Relaxed structures from a DFT study of one NO molecule in densified amorphous SiO2

They can include metastable forms, forms that only their symmetry keeps from distorting, and reference structures, such as a clean host or a free molecule. Many lattices were held, and may come from another functional. Learned potentials proposed many of the starting structures, and made any amorphous part.

A cell of the film with one added NO (1 N, 81 O and 40 Si atoms, net moment 1 μB), relaxed in r2SCAN+rVV10:
122
Lattice="11.6422 0.1301 0.0149 0.13 11.452 -0.1312 0.0149 -0.1336 11.8548" pbc="T T T"
Si 2.787 4.253 -0.024
Si 9.236 5.987 0.072
O 0.274 7.226 0.144
Si 11.339 3.608 0.226
Si 2.804 1.439 0.254
O 7.674 5.639 0.296
O 4.08 0.487 0.522
O 10.412 11.359 0.51
O 3.196 5.648 0.704
Si 5.698 11.398 0.687
O 3.21 2.919 0.813
O 1.525 0.861 1.046
Si 6.767 4.455 0.957
Si 3.667 7.184 0.956
O 5.279 7.343 1.084
Si 6.377 8.523 1.293
O 9.711 6.77 1.419
Si 7.887 1.826 1.471
O 5.643 9.979 1.502
O 6.478 1.034 1.602
Si 11.293 7.072 1.642
O 7.748 3.404 1.706
O 11.233 3.302 1.819
Si 10.155 11.458 2.091
O 5.778 4.806 2.204
O 0.344 5.621 2.234
O 3.024 7.779 2.323
O 2.341 10.305 2.367
Si 1.371 0.213 2.504
O 9.03 1.272 2.472
O 7.259 8.122 2.584
O 11.5 8.201 2.764
O 9.422 10.204 2.785
O 11.61 11.502 2.769
Si 11.432 4.428 2.983
Si 2.816 9.069 3.284
O 1.887 1.287 3.6
Si 5.961 4.337 3.761
O 10.056 4.671 3.784
O 1.017 3.814 3.896
O 4.156 9.556 4.046
O 5.902 2.731 4.056
Si 7.665 7.968 4.143
O 7.414 4.792 4.276
Si 0.177 8.223 4.343
O 8.876 6.911 4.369
O 1.7 8.765 4.418
Si 9.426 10.182 4.42
O 11.063 2.096 4.528
Si 1.005 2.322 4.489
O 4.739 5.02 4.561
Si 8.881 5.314 4.679
O 8.097 9.378 4.809
O 5.442 0.242 4.872
O 10.752 9.412 4.946
O 6.43 7.497 5.044
O 9.21 0.243 5.111
O 0.125 6.853 5.227
Si 5.533 1.802 5.327
Si 4.55 10.545 5.265
O 2.333 5.459 5.6
Si 10.283 1.303 5.69
Si 3.905 5.66 5.769
O 4.062 7.279 5.846
O 4.111 2.282 5.927
O 3.255 11.318 5.893
O 1.596 2.238 5.966
O 9.096 4.942 6.248
Si 5.473 7.959 6.249
Si 1.09 6.164 6.347
O 11.435 0.466 6.447
O 5.274 9.563 6.361
Si 2.878 1.419 6.503
O 6.532 1.935 6.576
O 9.578 2.365 6.661
O 0.367 4.961 7.131
O 4.461 5.108 7.205
Si 9.168 3.767 7.366
O 1.555 7.249 7.456
O 5.958 7.243 7.641
O 0.721 9.686 7.58
Si 11.447 11.123 7.706
O 9.856 10.681 7.757
O 2.696 1.437 8.085
Si 6.859 2.162 8.141
O 7.783 3.489 8.139
Si 5.085 6.061 8.371
N 5.122 11.292 8.414
Si 1.291 8.482 8.463
O 7.618 0.813 8.613
O 10.165 4.133 8.577
Si 0.081 4.412 8.624
Si 8.717 11.037 8.869
O 0.343 0.516 8.955
O 0.949 3.119 9.019
Si 1.53 1.615 9.183
O 5.632 2.522 9.174
O 2.667 8.961 9.191
O 4.275 11.148 9.195
O 3.916 6.745 9.251
O 7.828 9.74 9.336
O 5.881 5.125 9.415
O 0.148 8.136 9.578
O 0.318 5.582 9.717
Si 3.818 8.165 10.014
O 5.305 8.826 10.004
O 9.618 0.079 10.119
Si 5.278 3.796 10.138
O 3.674 3.996 10.431
Si 11.341 7.006 10.492
Si 6.716 9.478 10.497
O 2.302 1.399 10.586
O 9.716 6.798 10.665
O 6.421 10.952 11.116
O 11.026 2.086 11.294
Si 9.899 0.921 11.418
O 3.269 7.954 11.523
O 5.98 3.63 11.593
O 1.178 3.952 11.688
O 10.158 4.513 11.74
O 8.473 1.569 11.817
O 7.248 8.55 11.752

A cell of the film with one added NO (1 N, 81 O and 40 Si atoms, net moment 1 μB), relaxed in r2SCAN+rVV10:
122
Lattice="11.6422 0.1301 0.0149 0.13 11.452 -0.1312 0.0149 -0.1336 11.8548" pbc="T T T"
O 8.457 1.698 0.021
Si 2.726 4.323 -0.013
Si 9.168 6.018 0.126
O 0.227 7.213 0.139
Si 2.776 1.512 0.332
Si 11.298 3.658 0.264
O 7.609 5.673 0.375
O 10.523 11.469 0.569
O 4.029 0.562 0.691
O 3.1 5.738 0.681
O 3.173 3.01 0.843
Si 5.647 11.448 0.787
Si 3.577 7.267 0.925
Si 6.712 4.473 1.025
O 1.48 0.981 1.132
O 5.183 7.367 1.111
Si 6.291 8.538 1.284
Si 7.876 1.845 1.523
O 9.669 6.82 1.45
Si 11.261 7.082 1.647
O 5.607 10.006 1.563
O 6.472 1.054 1.69
O 7.723 3.424 1.734
O 11.215 3.309 1.851
Si 10.187 11.532 2.128
O 0.297 5.623 2.24
O 5.733 4.771 2.295
O 2.903 7.853 2.278
O 2.287 10.389 2.402
O 9.023 1.308 2.528
O 7.23 8.061 2.503
Si 1.349 0.313 2.584
O 9.474 10.217 2.717
O 11.493 8.203 2.769
O 11.468 0.14 3.016
Si 11.387 4.443 3.013
Si 2.739 9.116 3.276
O 1.869 1.37 3.694
Si 5.929 4.276 3.844
O 9.991 4.691 3.774
O 0.956 3.864 3.963
O 4.093 9.566 4.025
Si 7.589 7.946 4.071
O 5.928 2.67 4.157
Si 9.426 10.164 4.343
O 7.369 4.77 4.362
O 8.791 6.907 4.394
Si 0.15 8.205 4.352
O 1.652 8.793 4.433
O 11.023 2.159 4.612
Si 0.966 2.385 4.589
O 8.05 9.394 4.616
O 4.693 4.911 4.654
Si 8.84 5.313 4.711
O 5.378 0.19 4.955
O 6.316 7.572 4.962
O 10.69 9.361 4.95
O 9.207 0.204 5.085
O 0.114 6.826 5.221
Si 4.418 10.525 5.286
Si 5.504 1.744 5.417
Si 10.224 1.296 5.71
O 2.284 5.383 5.68
Si 3.856 5.586 5.839
O 4.008 7.198 5.842
O 3.129 11.339 5.861
O 4.078 2.266 5.974
O 1.562 2.294 6.072
Si 5.389 7.945 6.229
O 9.121 4.945 6.269
Si 1.044 6.14 6.375
O 4.998 9.507 6.412
O 11.398 0.507 6.483
Si 2.835 1.419 6.551
O 9.418 2.321 6.646
O 6.455 1.809 6.713
N 7.605 9.304 6.874
O 7.345 10.434 6.988
O 0.283 4.961 7.16
O 4.398 5.086 7.299
Si 9.114 3.745 7.364
O 1.503 7.249 7.464
O 5.926 7.215 7.6
O 0.602 9.674 7.575
Si 11.418 11.165 7.746
O 9.817 10.811 7.819
O 2.75 1.345 8.149
O 7.687 3.574 8.095
Si 6.807 2.22 8.234
Si 5.046 6.093 8.405
Si 1.208 8.489 8.457
O 10.148 3.99 8.578
Si 11.684 4.486 8.653
O 7.635 0.982 8.856
O 0.37 0.517 8.99
O 0.995 3.11 9.014
Si 8.71 11.149 8.968
Si 1.567 1.602 9.226
O 5.567 2.595 9.23
O 2.566 9.035 9.169
O 3.905 6.859 9.253
O 5.835 5.199 9.492
O 7.813 9.869 9.467
O 11.725 8.233 9.59
O 0.213 5.537 9.732
O 5.197 9.065 9.903
Si 3.761 8.296 9.973
O 9.672 0.077 10.204
Si 5.221 3.862 10.195
O 3.613 4.064 10.45
Si 11.267 6.983 10.496
Si 6.612 9.604 10.519
O 2.32 1.398 10.644
O 9.642 6.8 10.695
O 6.312 11.051 11.184
O 11.005 2.166 11.285
Si 9.922 0.975 11.466
O 3.252 8.071 11.497
O 5.91 3.677 11.655
O 1.124 4.002 11.703
O 7.09 8.582 11.712
O 10.091 4.543 11.813

A cell of the film with one added NO (1 N, 81 O and 40 Si atoms, net moment 1 μB), relaxed in r2SCAN+rVV10:
122
Lattice="11.6234 0.0906 0.259 0.0904 11.5433 0.0613 0.2577 0.0602 11.6599" pbc="T T T"
Si 0.654 8.576 0.165
O 5.477 3.915 0.69
O 4.179 6.894 0.768
O 9.679 5.796 1.044
O 8.4 1.254 1.127
O 1.081 3.214 1.078
Si 3.609 0.427 1.298
O 6.875 9.196 1.281
O 4.851 1.462 1.471
O 0.481 7.628 1.452
Si 4.889 3.027 1.916
O 4.069 10.524 1.939
O 2.319 1.052 2.062
O 9.654 3.337 2.235
Si 1.944 2.615 2.313
O 3.362 3.425 2.32
Si 9.289 4.928 2.356
Si 4.17 6.818 2.4
Si 9.138 1.824 2.453
O 9.105 9.824 2.529
O 7.699 5.076 2.565
O 10.304 0.695 2.739
O 2.616 6.447 2.71
Si 7.477 9.654 2.712
Si 1.384 7.498 2.794
O 1.993 8.991 2.913
O 5.25 5.833 3.071
O 4.46 8.272 3.084
Si 3.484 9.565 3.081
O 5.82 3.329 3.209
O 6.909 11.057 3.379
Si 6.432 4.809 3.52
Si 10.031 10.782 3.467
O 10.063 5.548 3.619
O 8.093 1.787 3.718
O 1.106 2.701 3.685
O 7.093 8.504 3.792
O 0.495 6.978 4.01
O 11.303 10.057 4.113
Si 7.641 0.398 4.449
O 3.386 10.477 4.393
Si 10.775 6.383 4.791
O 9.098 11.113 4.752
O 0.791 0.375 4.987
O 6.975 4.937 5.036
O 2.718 5.043 5.049
Si 0.886 1.977 5.124
Si 6.494 8.642 5.284
Si 0.256 10.454 5.299
O 9.85 7.583 5.356
O 5.521 9.886 5.577
Si 4.189 10.768 5.746
O 4.34 0.803 5.818
O 5.753 7.286 5.76
O 1.227 9.271 5.791
O 7.016 0.504 5.919
N 2.086 5.206 6.015
O 11.092 5.355 5.997
O 2.143 2.277 6.072
O 11.188 2.692 6.072
O 7.748 8.871 6.271
O 3.32 7.849 6.36
O 4.491 3.308 6.487
O 8.941 3.909 6.516
Si 7.688 4.933 6.495
Si 8.905 7.812 6.648
Si 3.597 1.968 6.653
Si 10.546 4.016 6.737
O 10.819 10.706 6.751
Si 2.339 8.998 6.907
O 8.263 6.372 7.008
Si 4.703 7.31 6.997
O 3.266 10.332 7.017
Si 7.138 0.189 7.511
O 4.362 5.82 7.453
Si 4.979 4.354 7.62
O 6.576 4.493 7.565
O 9.675 8.563 7.857
Si 9.971 10.169 7.999
O 8.636 11.085 8.038
O 6.887 1.674 8.131
O 3.44 1.522 8.215
O 5.284 8.232 8.198
O 6.069 10.759 8.183
O 10.92 4.127 8.309
O 1.726 8.531 8.318
O 0.913 6.01 8.672
O 4.374 3.789 9.001
Si 5.518 9.552 9.127
Si 1.641 7.284 9.346
O 10.837 10.311 9.341
Si 3.901 2.333 9.538
Si 11.395 5.09 9.521
Si 6.755 2.048 9.7
O 4.069 9.963 9.732
O 3.14 7.046 9.944
O 6.99 3.595 10.045
O 1.498 11.084 10.032
O 10.086 5.863 10.106
O 5.241 1.663 10.178
O 6.605 9.218 10.307
O 7.926 1.217 10.376
O 0.507 4.141 10.427
O 5.322 5.683 10.44
O 2.691 2.602 10.566
O 0.652 7.678 10.555
Si 11.535 10.952 10.639
Si 2.89 10.501 10.694
O 10.533 0.7 10.991
Si 6.443 4.702 11.077
Si 3.92 6.181 11.082
Si 1.831 3.786 11.28
O 8.773 7.909 11.275
O 3.453 0.189 11.435
Si 8.952 0.55 11.392
O 7.732 5.572 11.422
Si 9.152 6.325 11.354
Si 7.784 9.194 11.439
O 8.7 10.52 11.37
O 2.844 5.036 11.48
O 2.411 9.284 11.681
O 11.495 9.961 11.948

A cell of the film with one added NO (1 N, 81 O and 40 Si atoms, net moment 1 μB), relaxed in r2SCAN+rVV10:
122
Lattice="11.6234 0.0906 0.259 0.0904 11.5433 0.0613 0.2577 0.0602 11.6599" pbc="T T T"
Si 0.66 8.552 0.168
O 5.487 3.905 0.689
O 4.139 6.915 0.773
O 9.687 5.793 1.047
O 8.397 1.251 1.132
O 1.068 3.219 1.082
Si 3.603 0.429 1.298
O 6.875 9.191 1.286
O 4.849 1.458 1.476
O 0.506 7.598 1.456
Si 4.888 3.026 1.913
O 4.061 10.526 1.944
O 2.312 1.055 2.058
O 9.672 3.327 2.232
Si 1.942 2.618 2.309
O 3.358 3.429 2.291
Si 9.308 4.918 2.358
Si 4.18 6.829 2.403
Si 9.139 1.821 2.455
O 9.105 9.819 2.541
O 7.72 5.051 2.573
O 10.301 0.691 2.743
Si 7.474 9.652 2.717
O 2.636 6.439 2.767
Si 1.391 7.487 2.812
O 1.991 8.985 2.916
O 5.293 5.856 3.023
O 4.461 8.283 3.09
Si 3.477 9.57 3.087
O 5.806 3.337 3.213
O 6.908 11.058 3.379
Si 6.438 4.811 3.514
Si 10.028 10.781 3.478
O 10.087 5.534 3.62
O 8.09 1.789 3.719
O 1.125 2.712 3.693
O 7.084 8.506 3.799
O 0.493 6.982 4.026
O 11.306 10.072 4.127
O 3.369 10.481 4.399
Si 7.636 0.401 4.452
Si 10.768 6.386 4.8
O 9.091 11.114 4.76
N 3.113 5.017 4.947
O 0.798 0.396 5.003
O 6.961 4.947 5.036
Si 0.884 2 5.135
O 9.825 7.591 5.33
Si 6.476 8.645 5.288
Si 0.256 10.475 5.312
O 2.149 5.142 5.59
O 5.509 9.895 5.575
O 4.311 0.811 5.824
O 5.728 7.292 5.759
O 1.218 9.285 5.804
Si 4.174 10.773 5.751
O 7.005 0.507 5.92
O 11.053 5.387 6.033
O 2.123 2.31 6.108
O 11.175 2.715 6.058
O 7.73 8.874 6.276
O 3.29 7.836 6.376
O 4.479 3.31 6.507
O 8.922 3.908 6.521
Si 7.675 4.939 6.494
Si 8.895 7.817 6.635
Si 3.581 1.973 6.672
Si 10.526 4.028 6.741
O 10.82 10.733 6.763
Si 2.326 9 6.919
O 8.254 6.378 7.002
Si 4.684 7.306 7.001
O 3.262 10.328 7.025
Si 7.13 0.189 7.512
O 4.35 5.823 7.479
Si 4.97 4.361 7.637
O 6.566 4.5 7.567
O 9.679 8.567 7.836
Si 9.967 10.172 7.999
O 8.628 11.083 8.038
O 6.882 1.673 8.134
O 3.437 1.52 8.233
O 5.274 8.235 8.194
O 6.063 10.76 8.186
O 10.91 4.117 8.314
O 1.71 8.537 8.331
O 0.914 6.003 8.651
O 4.375 3.788 9.02
Si 5.514 9.549 9.127
Si 1.638 7.274 9.341
O 10.824 10.301 9.348
Si 11.394 5.089 9.516
Si 3.904 2.331 9.555
Si 6.759 2.05 9.703
O 4.066 9.959 9.736
O 3.138 7.038 9.934
O 6.988 3.6 10.041
O 1.491 11.071 10.038
O 10.091 5.866 10.107
O 5.247 1.661 10.188
O 6.602 9.212 10.308
O 7.937 1.226 10.376
O 0.512 4.143 10.421
O 5.323 5.692 10.46
O 2.695 2.601 10.584
O 0.655 7.648 10.562
Si 11.528 10.932 10.648
Si 2.885 10.493 10.698
O 10.536 0.684 11.007
Si 6.447 4.702 11.08
Si 3.912 6.186 11.084
Si 1.828 3.788 11.285
O 8.773 7.907 11.28
O 3.449 0.183 11.435
Si 8.951 0.548 11.396
O 7.739 5.569 11.426
Si 9.157 6.324 11.357
Si 7.78 9.19 11.441
O 8.689 10.52 11.372
O 2.838 5.039 11.485
O 2.41 9.272 11.681
O 11.493 9.931 11.951

A cell of the film with one added NO (1 N, 81 O and 40 Si atoms, net moment 1 μB), relaxed in r2SCAN+rVV10:
122
Lattice="11.6234 0.0906 0.259 0.0904 11.5433 0.0613 0.2577 0.0602 11.6599" pbc="T T T"
Si 0.672 8.527 0.191
O 11.232 9.838 0.348
O 5.474 3.911 0.689
O 4.13 6.871 0.786
O 1.085 3.181 1.025
O 9.683 5.792 1.052
O 8.372 1.234 1.164
Si 3.601 0.422 1.296
O 6.861 9.191 1.309
O 4.842 1.46 1.459
O 0.534 7.54 1.452
Si 4.882 3.023 1.911
O 4.074 10.523 1.939
O 2.317 1.045 2.071
O 9.659 3.321 2.227
Si 1.934 2.611 2.281
O 3.352 3.423 2.308
Si 9.309 4.914 2.361
Si 4.173 6.804 2.418
Si 9.13 1.818 2.473
O 7.722 5.058 2.584
O 9.11 9.821 2.561
Si 7.479 9.655 2.732
O 10.299 0.695 2.759
O 2.642 6.413 2.812
Si 1.408 7.469 2.818
O 1.996 8.973 2.888
O 5.275 5.831 3.057
O 4.467 8.268 3.074
Si 3.483 9.554 3.069
O 5.816 3.322 3.203
O 6.917 11.061 3.397
Si 6.44 4.798 3.518
Si 10.033 10.787 3.498
O 1.073 2.716 3.637
O 10.114 5.517 3.612
O 8.094 1.791 3.747
O 7.09 8.505 3.807
O 0.491 7.021 4.035
O 11.317 10.101 4.159
O 3.364 10.451 4.389
Si 7.641 0.399 4.474
Si 10.783 6.39 4.785
O 9.098 11.115 4.784
O 0.816 0.426 5.044
O 6.951 4.948 5.039
Si 0.895 2.037 5.101
O 9.802 7.569 5.301
Si 6.48 8.654 5.293
Si 0.263 10.506 5.344
O 5.515 9.905 5.573
O 4.308 0.825 5.739
Si 4.177 10.782 5.725
O 5.729 7.302 5.757
O 1.22 9.308 5.822
O 7.008 0.494 5.941
O 2.173 2.406 6.002
O 11.125 5.396 6.008
O 11.201 2.747 6.056
O 7.733 8.878 6.283
O 4.537 3.333 6.43
O 3.285 7.85 6.363
O 8.94 3.934 6.467
Si 7.681 4.949 6.487
Si 3.615 2.014 6.581
Si 8.899 7.816 6.619
Si 10.537 4.063 6.72
O 10.848 10.762 6.819
Si 2.339 9.023 6.922
O 8.258 6.384 7.005
Si 4.675 7.314 6.989
O 3.279 10.351 7.016
O 4.335 5.821 7.423
Si 7.142 0.171 7.532
Si 4.982 4.37 7.588
O 6.581 4.514 7.57
O 9.712 8.554 7.802
Si 9.979 10.153 8.028
O 3.477 1.538 8.136
O 6.911 1.662 8.143
O 8.631 11.051 8.062
O 5.256 8.233 8.196
O 6.063 10.754 8.204
O 10.857 4.207 8.296
O 1.739 8.559 8.34
O 0.689 1.794 8.437
N 11.249 1.421 8.6
O 0.92 6.031 8.643
O 4.377 3.796 8.965
Si 5.496 9.544 9.136
Si 1.651 7.293 9.342
O 10.78 10.201 9.419
Si 3.902 2.335 9.481
Si 11.384 5.135 9.507
Si 6.751 2.041 9.707
O 4.047 9.961 9.738
O 3.146 7.039 9.94
O 6.98 3.59 10.043
O 10.093 5.909 10.12
O 1.459 11.024 10.067
O 5.224 1.66 10.152
O 6.569 9.197 10.328
O 7.915 1.22 10.409
O 0.499 4.152 10.391
O 5.325 5.687 10.45
O 2.672 2.59 10.491
O 0.664 7.658 10.56
Si 2.869 10.478 10.713
Si 11.498 10.878 10.689
O 10.515 0.638 11.06
Si 6.443 4.696 11.078
Si 3.914 6.169 11.08
Si 1.826 3.77 11.23
O 8.743 7.904 11.301
O 3.424 0.182 11.439
Si 8.922 0.531 11.429
O 7.74 5.552 11.43
Si 9.147 6.328 11.369
O 8.657 10.509 11.39
O 2.844 5.009 11.451
Si 7.748 9.181 11.46
O 2.421 9.255 11.704

A cell of the film with one added NO (1 N, 81 O and 40 Si atoms, net moment 1 μB), relaxed in r2SCAN+rVV10:
122
Lattice="11.6234 0.0906 0.259 0.0904 11.5433 0.0613 0.2577 0.0602 11.6599" pbc="T T T"
Si 0.668 8.533 0.184
O 11.232 9.846 0.325
O 5.467 3.911 0.691
O 4.137 6.898 0.793
O 8.389 1.251 1.138
O 1.075 3.203 1.06
O 9.681 5.806 1.063
Si 3.601 0.421 1.294
O 6.853 9.201 1.29
O 4.841 1.459 1.462
O 0.526 7.558 1.456
Si 4.878 3.022 1.915
O 4.067 10.522 1.941
O 2.309 1.043 2.057
O 9.663 3.335 2.233
Si 1.929 2.605 2.3
O 3.35 3.415 2.325
Si 9.305 4.926 2.372
Si 4.171 6.816 2.425
Si 9.136 1.826 2.458
O 9.098 9.831 2.527
O 7.715 5.064 2.584
O 10.302 0.698 2.738
Si 7.469 9.664 2.713
O 2.638 6.422 2.809
Si 1.401 7.475 2.822
O 1.994 8.977 2.903
O 5.269 5.835 3.062
O 4.463 8.277 3.094
Si 3.479 9.564 3.081
O 5.814 3.324 3.204
O 6.905 11.068 3.382
Si 6.435 4.8 3.519
Si 10.028 10.786 3.466
O 10.087 5.53 3.639
O 8.094 1.794 3.727
O 1.071 2.694 3.657
O 7.091 8.515 3.795
O 0.485 7.01 4.035
O 11.304 10.073 4.117
O 3.364 10.479 4.39
Si 7.64 0.403 4.455
Si 10.778 6.392 4.809
O 9.095 11.115 4.752
O 0.757 0.399 5.025
O 6.95 4.936 5.04
Si 0.864 2.004 5.113
Si 6.479 8.656 5.281
Si 0.232 10.466 5.314
O 9.82 7.578 5.353
O 5.508 9.903 5.567
O 5.73 7.301 5.744
Si 4.174 10.782 5.737
O 4.315 0.821 5.792
O 1.219 9.296 5.8
O 7.016 0.498 5.927
O 2.143 2.351 6.019
O 11.118 5.394 6.035
O 11.175 2.742 6.055
O 3.286 7.85 6.347
O 7.729 8.882 6.274
O 4.487 3.331 6.453
O 8.932 3.938 6.504
Si 7.665 4.942 6.496
Si 3.585 2.001 6.616
Si 8.879 7.813 6.646
Si 10.532 4.056 6.736
O 10.783 10.665 6.759
Si 2.33 9.013 6.909
O 8.226 6.382 7.01
Si 4.675 7.315 6.976
O 3.266 10.341 7.017
O 4.327 5.827 7.421
Si 7.136 0.18 7.521
Si 4.957 4.371 7.598
O 6.557 4.5 7.567
O 9.645 8.538 7.87
O 0.265 1.086 8.006
Si 9.954 10.14 8.024
O 6.896 1.67 8.132
O 8.627 11.072 8.065
O 3.434 1.547 8.181
O 5.26 8.234 8.181
O 6.059 10.758 8.19
O 10.878 4.157 8.32
O 1.73 8.543 8.325
N 0.7 1.962 8.641
O 0.907 6.024 8.639
O 4.361 3.808 8.983
Si 5.501 9.543 9.123
Si 1.645 7.284 9.338
O 10.808 10.24 9.378
Si 3.896 2.349 9.514
Si 11.386 5.123 9.523
Si 6.751 2.051 9.698
O 4.054 9.949 9.734
O 3.14 7.034 9.94
O 6.975 3.6 10.041
O 10.083 5.892 10.12
O 1.477 11.029 10.065
O 5.23 1.668 10.155
O 6.582 9.199 10.307
O 7.922 1.23 10.389
O 0.51 4.191 10.433
O 5.324 5.697 10.461
O 2.697 2.61 10.557
O 0.662 7.656 10.558
Si 2.882 10.472 10.712
Si 11.511 10.892 10.67
O 10.522 0.651 11.02
Si 6.439 4.701 11.084
Si 3.914 6.184 11.094
Si 1.83 3.792 11.271
O 8.748 7.907 11.297
O 3.443 0.174 11.433
Si 8.934 0.542 11.404
O 7.738 5.554 11.44
Si 9.146 6.329 11.374
Si 7.755 9.188 11.446
O 8.662 10.518 11.372
O 2.849 5.031 11.492
O 2.421 9.253 11.702

A cell of the film with one added NO (1 N, 81 O and 40 Si atoms, net moment 1 μB), relaxed in r2SCAN+rVV10:
122
Lattice="11.6234 0.0906 0.259 0.0904 11.5433 0.0613 0.2577 0.0602 11.6599" pbc="T T T"
Si 0.701 8.544 0.223
O 5.392 4.006 0.427
O 4.247 7.038 0.758
O 9.849 5.753 0.966
O 8.368 1.225 1.132
Si 3.635 0.563 1.282
O 1.177 3.511 1.284
O 6.909 9.084 1.279
O 4.902 1.587 1.368
O 0.557 7.663 1.56
Si 4.998 3.167 1.743
O 2.371 1.249 2.028
O 4.06 10.695 2.018
O 9.543 3.342 2.262
Si 9.442 4.979 2.333
Si 2.096 2.797 2.426
O 3.548 3.56 2.38
Si 4.257 6.979 2.392
Si 9.073 1.805 2.471
O 9.103 9.769 2.521
O 7.924 5.471 2.577
O 10.254 0.681 2.749
Si 7.481 9.56 2.719
O 6.174 3.572 2.791
O 2.735 6.56 2.792
Si 1.469 7.576 2.902
O 5.374 6.001 3.015
O 2.044 9.088 3.023
O 4.519 8.436 3.087
Si 3.52 9.717 3.163
Si 6.614 5.03 3.389
O 6.898 10.958 3.372
Si 10.004 10.751 3.461
O 10.36 5.473 3.558
O 8.03 1.716 3.732
O 7.09 8.436 3.825
O 1.38 2.792 3.873
O 5.098 1.478 4.103
O 0.595 7.031 4.125
O 11.268 10.012 4.109
Si 7.6 0.314 4.452
O 3.441 10.612 4.5
N 5.379 2.497 4.612
Si 10.887 6.34 4.811
O 9.073 11.054 4.753
O 0.731 0.377 4.854
O 7.078 4.971 4.937
Si 0.891 1.947 5.18
O 9.814 7.445 5.32
Si 6.468 8.587 5.312
Si 0.239 10.457 5.271
O 5.497 9.825 5.654
O 5.694 7.239 5.771
O 1.218 9.284 5.772
O 6.991 0.403 5.931
Si 4.184 10.719 5.921
O 11.15 2.687 6.01
O 11.175 5.336 6.049
O 4.299 0.696 6.309
O 7.742 8.808 6.275
O 1.965 2.025 6.37
O 3.227 7.744 6.381
Si 7.67 4.915 6.453
O 8.958 3.933 6.555
Si 8.905 7.747 6.629
O 4.191 3.247 6.692
Si 10.571 4.002 6.757
O 10.846 10.738 6.761
Si 2.259 8.91 6.921
Si 3.421 1.856 6.994
O 8.205 6.344 7.048
Si 4.642 7.264 7.011
O 3.231 10.186 7.123
O 6.473 4.393 7.387
Si 7.137 0.131 7.527
O 4.307 5.788 7.508
Si 4.894 4.317 7.671
O 9.729 8.529 7.786
Si 9.992 10.137 7.983
O 8.641 11.027 8.04
O 6.908 1.63 8.119
O 5.241 8.213 8.184
O 6.085 10.709 8.237
O 11.014 4.054 8.325
O 1.59 8.472 8.314
O 3.293 1.551 8.581
O 1.024 5.933 8.709
O 4.441 3.814 9.142
Si 5.519 9.492 9.154
O 10.832 10.268 9.347
Si 1.669 7.256 9.377
Si 11.49 5.021 9.542
Si 6.85 2.105 9.664
Si 3.979 2.389 9.784
O 4.098 9.938 9.799
O 7.049 3.691 9.885
O 3.208 7.159 9.905
O 10.173 5.829 10.064
O 1.505 11.034 10.059
O 5.378 1.698 10.248
O 8.08 1.357 10.337
O 6.617 9.101 10.308
O 5.423 5.889 10.363
O 0.615 4.113 10.486
O 0.733 7.586 10.647
Si 2.911 10.502 10.734
Si 11.541 10.886 10.653
O 2.89 2.729 10.925
Si 6.499 4.805 10.917
O 10.557 0.632 11.041
Si 4.013 6.332 11.057
Si 9.256 6.309 11.322
O 8.861 7.897 11.255
O 8.609 10.542 11.335
O 3.47 0.223 11.437
Si 8.961 0.549 11.389
Si 1.923 3.941 11.433
O 7.828 5.556 11.395
Si 7.807 9.141 11.43
O 2.898 5.232 11.489
O 2.435 9.305 11.749
O 11.493 9.878 11.947
